Relaxed structures: amorphous Hf0.6Tb0.4O1.8 on 4H-SiC

The learned potential PET-MAD made the insulator by melting and quenching. DFT then relaxed each cell, the stacks only partly.

A periodic stack with two interfaces, and hydrogen caps where the channel is cut (C120H24Hf21O75Si120Tb14), relaxed in r2SCAN:
374
Lattice="9.2284 5.328 0 -9.2284 5.328 0 0 0 44.7221" pbc="T T T"
Si -4.599 2.707 0.007
Si -1.561 2.662 0.04
Si -6.167 5.316 0.025
Si 9.197 5.343 0.04
Si -1.505 7.993 0.012
Si 1.55 8.022 0.004
C -0.014 1.79 0.648
C 1.529 4.43 0.586
C 4.599 4.449 0.601
C 7.665 4.442 0.612
C -4.62 4.462 0.636
C -1.559 4.466 0.571
C -6.131 7.107 0.578
C -3.071 7.128 0.614
C 0.019 7.101 0.618
C 3.093 7.115 0.588
C 6.135 7.11 0.641
C -7.704 4.462 0.651
Si -0.001 1.78 2.52
Si -7.693 4.444 2.524
Si -4.615 4.443 2.524
Si -1.541 4.447 2.495
Si 1.535 4.437 2.49
Si 4.611 4.439 2.502
Si 7.684 4.439 2.51
Si -6.147 7.106 2.498
Si -3.076 7.108 2.511
Si 0.005 7.099 2.506
Si 3.082 7.102 2.498
Si 6.147 7.101 2.522
C -1.538 0.888 3.142
C 1.538 0.888 3.142
C -6.152 3.552 3.142
C -3.076 3.552 3.142
C 0 3.552 3.142
C 3.076 3.552 3.142
C 6.152 3.552 3.142
C -4.614 6.216 3.142
C -1.538 6.216 3.142
C 1.538 6.216 3.142
C 4.614 6.216 3.142
C 0 8.88 3.142
Si -1.538 0.888 5.036
Si 1.538 0.888 5.036
Si -6.152 3.552 5.036
Si -3.076 3.552 5.036
Si 0 3.552 5.036
Si 3.076 3.552 5.036
Si 6.152 3.552 5.036
Si -4.614 6.216 5.036
Si -1.538 6.216 5.036
Si 1.538 6.216 5.036
Si 4.614 6.216 5.036
Si 0 8.88 5.036
C -3.076 1.776 5.666
C 0 1.776 5.666
C 3.076 1.776 5.666
C -7.69 4.44 5.666
C -4.614 4.44 5.666
C -1.538 4.44 5.666
C 1.538 4.44 5.666
C 4.614 4.44 5.666
C 7.69 4.44 5.666
C -3.076 7.104 5.666
C 0 7.104 5.666
C 3.076 7.104 5.666
Si -3.076 1.776 7.554
Si 0 1.776 7.554
Si 3.076 1.776 7.554
Si -7.69 4.44 7.554
Si -4.614 4.44 7.554
Si -1.538 4.44 7.554
Si 1.538 4.44 7.554
Si 4.614 4.44 7.554
Si 7.69 4.44 7.554
Si -3.076 7.104 7.554
Si 0 7.104 7.554
Si 3.076 7.104 7.554
C 0 0 8.178
C -4.614 2.664 8.178
C -1.538 2.664 8.178
C 1.538 2.664 8.178
C 4.614 2.664 8.178
C -6.152 5.328 8.178
C -3.076 5.328 8.178
C 0 5.328 8.178
C 3.076 5.328 8.178
C 6.152 5.328 8.178
C -1.538 7.992 8.178
C 1.538 7.992 8.178
Si 0 0 10.071
Si -4.614 2.664 10.071
Si -1.538 2.664 10.071
Si 1.538 2.664 10.071
Si 4.614 2.664 10.071
Si -6.152 5.328 10.071
Si -3.076 5.328 10.071
Si 0 5.328 10.071
Si 3.076 5.328 10.071
Si 6.152 5.328 10.071
Si -1.538 7.992 10.071
Si 1.538 7.992 10.071
C -3.076 1.776 10.702
C 0 1.776 10.702
C 3.076 1.776 10.702
C -7.69 4.44 10.702
C -4.614 4.44 10.702
C -1.538 4.44 10.702
C 1.538 4.44 10.702
C 4.614 4.44 10.702
C 7.69 4.44 10.702
C -3.076 7.104 10.702
C 0 7.104 10.702
C 3.076 7.104 10.702
H -3.076 1.776 11.772
H 0 1.776 11.772
H 3.076 1.776 11.772
H -7.69 4.44 11.772
H -4.614 4.44 11.772
H -1.538 4.44 11.772
H 1.538 4.44 11.772
H 4.614 4.44 11.772
H 7.69 4.44 11.772
H -3.076 7.104 11.772
H 0 7.104 11.772
H 3.076 7.104 11.772
H -3.076 1.776 15.632
H 0 1.776 15.632
H 3.076 1.776 15.632
H -7.69 4.44 15.632
H -4.614 4.44 15.632
H -1.538 4.44 15.632
H 1.538 4.44 15.632
H 4.614 4.44 15.632
H 7.69 4.44 15.632
H -3.076 7.104 15.632
H 0 7.104 15.632
H 3.076 7.104 15.632
C -3.076 1.776 16.702
C 0 1.776 16.702
C 3.076 1.776 16.702
C -7.69 4.44 16.702
C -4.614 4.44 16.702
C -1.538 4.44 16.702
C 1.538 4.44 16.702
C 4.614 4.44 16.702
C 7.69 4.44 16.702
C -3.076 7.104 16.702
C 0 7.104 16.702
C 3.076 7.104 16.702
Si 0 0 17.333
Si -4.614 2.664 17.333
Si -1.538 2.664 17.333
Si 1.538 2.664 17.333
Si 4.614 2.664 17.333
Si -6.152 5.328 17.333
Si -3.076 5.328 17.333
Si 0 5.328 17.333
Si 3.076 5.328 17.333
Si 6.152 5.328 17.333
Si -1.538 7.992 17.333
Si 1.538 7.992 17.333
C 0 0 19.227
C -4.614 2.664 19.227
C -1.538 2.664 19.227
C 1.538 2.664 19.227
C 4.614 2.664 19.227
C -6.152 5.328 19.227
C -3.076 5.328 19.227
C 0 5.328 19.227
C 3.076 5.328 19.227
C 6.152 5.328 19.227
C -1.538 7.992 19.227
C 1.538 7.992 19.227
Si -3.076 1.776 19.85
Si 0 1.776 19.85
Si 3.076 1.776 19.85
Si -7.69 4.44 19.85
Si -4.614 4.44 19.85
Si -1.538 4.44 19.85
Si 1.538 4.44 19.85
Si 4.614 4.44 19.85
Si 7.69 4.44 19.85
Si -3.076 7.104 19.85
Si 0 7.104 19.85
Si 3.076 7.104 19.85
C -3.076 1.776 21.738
C 0 1.776 21.738
C 3.076 1.776 21.738
C -7.69 4.44 21.738
C -4.614 4.44 21.738
C -1.538 4.44 21.738
C 1.538 4.44 21.738
C 4.614 4.44 21.738
C 7.69 4.44 21.738
C -3.076 7.104 21.738
C 0 7.104 21.738
C 3.076 7.104 21.738
Si -1.538 0.888 22.369
Si 1.538 0.888 22.369
Si -6.152 3.552 22.369
Si -3.076 3.552 22.369
Si 0 3.552 22.369
Si 3.076 3.552 22.369
Si 6.152 3.552 22.369
Si -4.614 6.216 22.369
Si -1.538 6.216 22.369
Si 1.538 6.216 22.369
Si 4.614 6.216 22.369
Si 0 8.88 22.369
C -1.538 0.888 24.262
C 1.538 0.888 24.262
C -6.152 3.552 24.262
C -3.076 3.552 24.262
C 0 3.552 24.262
C 3.076 3.552 24.262
C 6.152 3.552 24.262
C -4.614 6.216 24.262
C -1.538 6.216 24.262
C 1.538 6.216 24.262
C 4.614 6.216 24.262
C 0 8.88 24.262
Si -3.069 1.771 24.9
Si -0.002 1.775 24.888
Si -7.689 4.438 24.877
Si -4.614 4.443 24.893
Si -1.545 4.438 24.919
Si 1.545 4.436 24.918
Si 4.61 4.442 24.898
Si -6.152 7.1 24.916
Si -3.075 7.105 24.894
Si 0.001 7.095 24.881
Si 3.085 7.095 24.894
Si -1.543 9.764 24.886
C -0.008 1.764 26.768
C -4.62 4.444 26.763
C -1.558 4.436 26.839
C 1.554 4.417 26.845
C 4.61 4.44 26.797
C -6.15 7.085 26.832
C -3.067 7.113 26.789
C 0.015 7.071 26.762
C 3.11 7.083 26.796
C 6.173 7.083 26.787
C -1.545 9.747 26.776
C 1.529 9.748 26.757
Si 1.563 7.962 27.32
Si -0.011 10.644 27.332
Si -1.541 2.646 27.449
Si -4.562 2.682 27.399
Si 4.626 2.671 27.404
Si -6.167 5.281 27.44
Si -3.122 5.343 27.44
Si 0.004 5.3 27.435
Si 6.156 5.313 27.428
Si -1.508 7.97 27.382
Si 1.514 2.613 27.458
Si 3.095 5.319 27.468
O -4.464 2.745 28.997
O -1.327 7.92 29.046
O 1.596 7.938 28.974
O -0.06 10.588 28.996
O 1.36 2.535 29.093
O -1.464 2.574 29.088
O 4.648 2.759 29.069
O -6.229 5.198 29.063
O 6.106 5.217 29.068
O 0.025 5.279 29.085
O -3.244 5.53 29.069
O 3.156 5.324 29.196
Hf 0.21 8.823 30.144
Hf 4.873 4.385 30.407
Tb -1.598 6.05 30.444
Tb -5.068 6.332 30.426
Tb 3.4 7.513 30.432
Hf -0.526 1.481 30.455
Tb 1.471 4.208 30.509
O 0.107 10.383 31.436
O 3.447 3.126 31.472
O 1.617 8.217 31.537
O -0.881 7.911 31.639
O 0.6 2.535 31.66
O 4.379 5.946 31.657
O 6.175 3.858 31.806
O 0.088 5.402 31.888
O -3.325 5.756 31.877
O 7.215 6.467 31.853
O -6.196 5.545 32.277
O -5.088 3.153 32.518
Hf 7.846 4.584 32.743
Hf 5.542 6.951 33.087
Hf 2.109 9.334 33.134
Tb 2.104 2.089 33.243
Hf -0.097 6.784 33.281
Hf -4.145 4.843 33.436
O -2.714 3.268 33.617
Tb 5.176 3.333 33.778
O -8.631 5.206 33.966
O 6.438 5.347 34.099
O -4.855 6.714 34.069
O 1.565 7.485 34.112
O -1.464 8.305 34.067
O 3.154 3.835 34.356
O 0.541 3.279 34.802
O -6.023 4.12 34.901
O -0.729 5.874 34.91
O 4.525 6.822 35.057
O -3.31 5.094 35.314
Tb -1.518 3.848 35.429
O 2.25 1.529 35.775
Hf 2.835 7.551 35.779
Hf 2.013 3.661 35.935
Hf -8.581 5.625 36.027
O -3.64 8.538 36.069
Tb -4.787 6.31 36.241
Tb -1.403 7.593 36.196
O -1.075 1.268 36.289
Tb 6.056 5.613 36.367
O 0.495 8.981 36.442
O 1.995 5.634 36.564
O -1.432 4.155 37.746
O 3.231 7.983 37.66
O -2.853 6.751 37.819
O 1.321 3.307 37.986
O 6.068 7.117 38.024
O -1.904 9.418 37.992
O 4.476 5.009 38.054
O -8.272 5.83 38.121
O -0.119 6.712 38.079
O -5.374 7.407 38.118
Hf 5.475 3.289 38.435
Tb -1.028 2.121 38.527
Hf 1.326 5.335 38.55
Tb 0.173 8.97 38.697
Hf 4.33 6.951 39.013
Hf -1.732 5.661 39.084
Hf 2.268 1.836 39.288
O 2.327 6.446 39.815
O -0.014 4.867 40.051
O -1.223 7.278 40.445
O -4.506 3.015 40.516
O 2.62 3.507 40.456
O -3.2 5.548 40.547
O -3.756 8.455 40.475
O 0.651 1.485 40.554
O -1.818 2.405 40.563
O -6.076 5.728 40.562
O 4.934 5.784 40.706
O 0.961 9.136 40.709
Hf 4.038 4.236 41.634
Hf -4.699 4.645 41.615
Tb 0.782 6.952 41.551
Tb -0.028 3.329 41.74
Hf -7.874 5.379 41.802
Hf 6.041 7.104 41.843
Hf -2.762 7.23 41.763
O 4.779 2.776 42.993
O 0.029 5.303 43.002
O 3.048 5.263 43.032
O -3.303 5.53 43.039
O 1.508 2.466 43.063
O -1.655 2.615 43.121
O -4.437 2.908 43.064
O -6.173 5.203 43.074
O 6.021 5.438 43.057
O 9.17 5.357 43.139
O -1.462 7.891 43.093
O 1.6 8.1 43.122
Si 1.534 2.632 44.683
Si 4.635 2.69 44.688
Si 0.005 5.333 44.658
Si 3.056 5.331 44.684
Si 6.13 5.343 44.701
Si -3.112 5.369 44.71

A periodic stack with two interfaces, and hydrogen caps where the channel is cut (C120H24Hf21O75Si120Tb14), relaxed in r2SCAN:
374
Lattice="9.2284 5.328 0 -9.2284 5.328 0 0 0 44.3242" pbc="T T T"
Si 1.568 2.618 0.041
Si -6.137 5.325 0.043
Si -3.081 5.366 0.015
Si -0.033 5.369 0.036
Si 1.552 7.992 0.001
Si 4.582 2.663 0.054
C -3.061 1.779 0.569
C -0.004 1.77 0.585
C -7.691 4.442 0.622
C -1.554 4.448 0.634
C 1.52 4.423 0.603
C -4.602 4.453 0.639
C 4.599 4.459 0.605
C 7.692 4.461 0.565
C -3.057 7.135 0.613
C 3.103 7.107 0.557
C -6.151 7.087 0.693
C 0.012 7.13 0.655
Si -3.073 1.774 2.487
Si -0.004 1.772 2.502
Si -4.611 4.439 2.519
Si -1.543 4.438 2.515
Si 1.538 4.434 2.505
Si 4.612 4.448 2.499
Si 7.69 4.445 2.487
Si -6.153 7.1 2.544
Si -3.068 7.109 2.51
Si 0 7.111 2.523
Si 3.085 7.103 2.486
Si 1.534 9.768 2.511
C -1.538 0.888 3.142
C 1.538 0.888 3.142
C -6.152 3.552 3.142
C -3.076 3.552 3.142
C 0 3.552 3.142
C 3.076 3.552 3.142
C 6.152 3.552 3.142
C -4.614 6.216 3.142
C -1.538 6.216 3.142
C 1.538 6.216 3.142
C 4.614 6.216 3.142
C 0 8.88 3.142
Si -1.538 0.888 5.036
Si 1.538 0.888 5.036
Si -6.152 3.552 5.036
Si -3.076 3.552 5.036
Si 0 3.552 5.036
Si 3.076 3.552 5.036
Si 6.152 3.552 5.036
Si -4.614 6.216 5.036
Si -1.538 6.216 5.036
Si 1.538 6.216 5.036
Si 4.614 6.216 5.036
Si 0 8.88 5.036
C -3.076 1.776 5.666
C 0 1.776 5.666
C 3.076 1.776 5.666
C -7.69 4.44 5.666
C -4.614 4.44 5.666
C -1.538 4.44 5.666
C 1.538 4.44 5.666
C 4.614 4.44 5.666
C 7.69 4.44 5.666
C -3.076 7.104 5.666
C 0 7.104 5.666
C 3.076 7.104 5.666
Si -3.076 1.776 7.554
Si 0 1.776 7.554
Si 3.076 1.776 7.554
Si -7.69 4.44 7.554
Si -4.614 4.44 7.554
Si -1.538 4.44 7.554
Si 1.538 4.44 7.554
Si 4.614 4.44 7.554
Si 7.69 4.44 7.554
Si -3.076 7.104 7.554
Si 0 7.104 7.554
Si 3.076 7.104 7.554
C 0 0 8.178
C -4.614 2.664 8.178
C -1.538 2.664 8.178
C 1.538 2.664 8.178
C 4.614 2.664 8.178
C -6.152 5.328 8.178
C -3.076 5.328 8.178
C 0 5.328 8.178
C 3.076 5.328 8.178
C 6.152 5.328 8.178
C -1.538 7.992 8.178
C 1.538 7.992 8.178
Si 0 0 10.071
Si -4.614 2.664 10.071
Si -1.538 2.664 10.071
Si 1.538 2.664 10.071
Si 4.614 2.664 10.071
Si -6.152 5.328 10.071
Si -3.076 5.328 10.071
Si 0 5.328 10.071
Si 3.076 5.328 10.071
Si 6.152 5.328 10.071
Si -1.538 7.992 10.071
Si 1.538 7.992 10.071
C -3.076 1.776 10.702
C 0 1.776 10.702
C 3.076 1.776 10.702
C -7.69 4.44 10.702
C -4.614 4.44 10.702
C -1.538 4.44 10.702
C 1.538 4.44 10.702
C 4.614 4.44 10.702
C 7.69 4.44 10.702
C -3.076 7.104 10.702
C 0 7.104 10.702
C 3.076 7.104 10.702
H -3.076 1.776 11.772
H 0 1.776 11.772
H 3.076 1.776 11.772
H -7.69 4.44 11.772
H -4.614 4.44 11.772
H -1.538 4.44 11.772
H 1.538 4.44 11.772
H 4.614 4.44 11.772
H 7.69 4.44 11.772
H -3.076 7.104 11.772
H 0 7.104 11.772
H 3.076 7.104 11.772
H -3.076 1.776 15.632
H 0 1.776 15.632
H 3.076 1.776 15.632
H -7.69 4.44 15.632
H -4.614 4.44 15.632
H -1.538 4.44 15.632
H 1.538 4.44 15.632
H 4.614 4.44 15.632
H 7.69 4.44 15.632
H -3.076 7.104 15.632
H 0 7.104 15.632
H 3.076 7.104 15.632
C -3.076 1.776 16.702
C 0 1.776 16.702
C 3.076 1.776 16.702
C -7.69 4.44 16.702
C -4.614 4.44 16.702
C -1.538 4.44 16.702
C 1.538 4.44 16.702
C 4.614 4.44 16.702
C 7.69 4.44 16.702
C -3.076 7.104 16.702
C 0 7.104 16.702
C 3.076 7.104 16.702
Si 0 0 17.333
Si -4.614 2.664 17.333
Si -1.538 2.664 17.333
Si 1.538 2.664 17.333
Si 4.614 2.664 17.333
Si -6.152 5.328 17.333
Si -3.076 5.328 17.333
Si 0 5.328 17.333
Si 3.076 5.328 17.333
Si 6.152 5.328 17.333
Si -1.538 7.992 17.333
Si 1.538 7.992 17.333
C 0 0 19.227
C -4.614 2.664 19.227
C -1.538 2.664 19.227
C 1.538 2.664 19.227
C 4.614 2.664 19.227
C -6.152 5.328 19.227
C -3.076 5.328 19.227
C 0 5.328 19.227
C 3.076 5.328 19.227
C 6.152 5.328 19.227
C -1.538 7.992 19.227
C 1.538 7.992 19.227
Si -3.076 1.776 19.85
Si 0 1.776 19.85
Si 3.076 1.776 19.85
Si -7.69 4.44 19.85
Si -4.614 4.44 19.85
Si -1.538 4.44 19.85
Si 1.538 4.44 19.85
Si 4.614 4.44 19.85
Si 7.69 4.44 19.85
Si -3.076 7.104 19.85
Si 0 7.104 19.85
Si 3.076 7.104 19.85
C -3.076 1.776 21.738
C 0 1.776 21.738
C 3.076 1.776 21.738
C -7.69 4.44 21.738
C -4.614 4.44 21.738
C -1.538 4.44 21.738
C 1.538 4.44 21.738
C 4.614 4.44 21.738
C 7.69 4.44 21.738
C -3.076 7.104 21.738
C 0 7.104 21.738
C 3.076 7.104 21.738
Si -1.538 0.888 22.369
Si 1.538 0.888 22.369
Si -6.152 3.552 22.369
Si -3.076 3.552 22.369
Si 0 3.552 22.369
Si 3.076 3.552 22.369
Si 6.152 3.552 22.369
Si -4.614 6.216 22.369
Si -1.538 6.216 22.369
Si 1.538 6.216 22.369
Si 4.614 6.216 22.369
Si 0 8.88 22.369
C -1.538 0.888 24.262
C 1.538 0.888 24.262
C -6.152 3.552 24.262
C -3.076 3.552 24.262
C 0 3.552 24.262
C 3.076 3.552 24.262
C 6.152 3.552 24.262
C -4.614 6.216 24.262
C -1.538 6.216 24.262
C 1.538 6.216 24.262
C 4.614 6.216 24.262
C 0 8.88 24.262
Si -0.003 1.778 24.887
Si -7.688 4.439 24.897
Si -4.619 4.443 24.911
Si -1.534 4.443 24.901
Si 1.537 4.434 24.873
Si 4.625 4.434 24.888
Si -6.144 7.107 24.907
Si -3.074 7.098 24.909
Si 0.001 7.104 24.892
Si 3.072 7.098 24.898
Si 6.142 7.1 24.875
Si -1.547 9.759 24.909
C 1.54 4.417 26.738
C 6.117 7.096 26.75
C -0.02 1.774 26.797
C 3.094 1.789 26.818
C -7.69 4.444 26.807
C -4.636 4.439 26.822
C -1.525 4.441 26.802
C 4.649 4.422 26.763
C -3.067 7.076 26.792
C 0.012 7.103 26.778
C 3.062 7.075 26.805
C -1.558 9.744 26.834
Si -1.603 2.662 27.341
Si 1.544 2.67 27.383
Si 3.098 5.249 27.36
Si 0.048 5.33 27.403
Si 6.13 5.34 27.437
Si 9.204 5.314 27.374
Si 1.534 7.985 27.402
Si 4.588 7.984 27.402
Si -3.082 5.307 27.466
Si -6.154 5.356 27.458
Si -1.533 7.931 27.451
Si -4.559 7.993 27.459
O -0.024 0.029 29.046
O -1.759 2.544 29.006
O 3.12 5.027 28.954
O 0.215 5.422 29.032
O 4.602 7.909 29.049
O 1.476 2.632 29.051
O -3.037 5.225 29.071
O -6.293 5.44 29.123
O 6.131 5.458 29.109
O -1.49 7.809 29.088
O -4.455 8.029 29.087
O 1.575 8.063 29.095
Hf -0.146 1.99 30.102
Hf -7.7 4.473 30.242
Tb 2.121 6.16 30.331
Tb -1.46 5.662 30.442
Hf 5.783 7.129 30.394
Tb 3.329 2.333 30.603
Tb -2.232 9.202 30.596
O -0.533 3.495 31.246
O 1.252 0.986 31.261
O 4.263 6.261 31.341
O 7.572 6.279 31.407
O -0.107 9.427 31.516
O 0.437 5.824 31.788
O 2.591 9.009 31.762
O 2.421 4.063 31.879
O -1.848 7.346 31.91
O -4.843 6.293 32.031
O -3.569 3.223 32.055
O 5.236 3.774 32.065
Hf -5.022 4.448 32.669
Hf -0.13 0.47 32.945
Hf 0.521 4.06 32.947
Hf 3.883 5.035 32.903
Tb 0.363 7.684 32.858
Tb -3.354 7.401 33.481
O 0.951 2.058 33.599
O 2.389 6.541 33.587
O -1.34 3.863 33.819
Hf -2.876 2.613 34.069
O 0.228 9.592 34.191
O -1.567 1.085 34.329
O -3.596 5.248 34.312
O -5.163 3.345 34.408
O 4.941 6.122 34.441
O 3.913 3.516 34.499
O -0.84 6.87 34.541
O 1.2 4.36 34.803
O -6.172 6.178 35.074
O -2.508 8.877 35.194
Hf 2.072 2.62 35.374
Hf 3.051 7.099 35.398
Tb -1.519 5.103 35.736
Hf 5.107 4.489 35.843
Hf -0.488 8.434 35.811
Hf -4.995 4.877 35.943
O -2.586 2.9 36.038
O 1.435 7.899 36.34
Hf -1.291 1.135 36.477
O 0.427 2.075 36.459
O 3.426 5.556 36.633
O 3.951 8.345 36.906
O -3.422 5.531 37.039
O -0.622 10.002 37.11
O 6.116 5.724 37.237
O 2.354 3.19 37.42
O -1.204 7.326 37.374
O 4.9 3.328 37.526
O -0.469 4.693 37.668
O -5.994 5.308 37.792
Tb -3.57 2.472 38.287
O -1.271 1.963 38.383
Hf 0.54 3.074 38.358
Tb -2.306 9.145 38.406
Hf 3.432 4.694 38.491
Tb 2.258 8.617 38.461
Hf -4.458 6.138 38.774
Hf -0.878 6.132 39.059
O 3.596 6.849 39.17
O 1.645 4.625 39.433
O -2.655 7.064 39.574
O -4.009 4.427 39.693
O 0.443 7.433 39.794
O 4.885 4.532 39.935
O 0.732 2.142 40.245
O -5.507 7.033 40.215
O -7.626 4.594 40.326
O -3.068 2.066 40.434
O -1.174 4.562 40.354
O -1.414 9.654 40.355
Tb -1.188 1.119 40.955
Hf -6.988 6.311 41.296
Tb 4.359 6.35 41.313
Hf -2.878 3.942 41.389
Tb -3.321 8.437 41.397
Hf 0.234 8.753 41.382
Tb 1.012 4.244 41.537
O -4.413 2.812 42.625
O -1.502 2.764 42.602
O -9.134 5.308 42.571
O 2.904 5.268 42.611
O 6.061 5.287 42.569
O -1.408 8.106 42.633
O 1.616 2.47 42.707
O -6.145 5.341 42.744
O -3.097 5.38 42.696
O 1.501 8.024 42.688
O 4.464 2.63 42.783
O -0.112 5.473 42.764
Si 6.133 5.326 44.243
Si -4.577 2.712 44.279
Si -1.526 2.692 44.288
Si -9.208 5.326 44.273
Si 3.039 5.308 44.27
Si -1.502 8.005 44.303
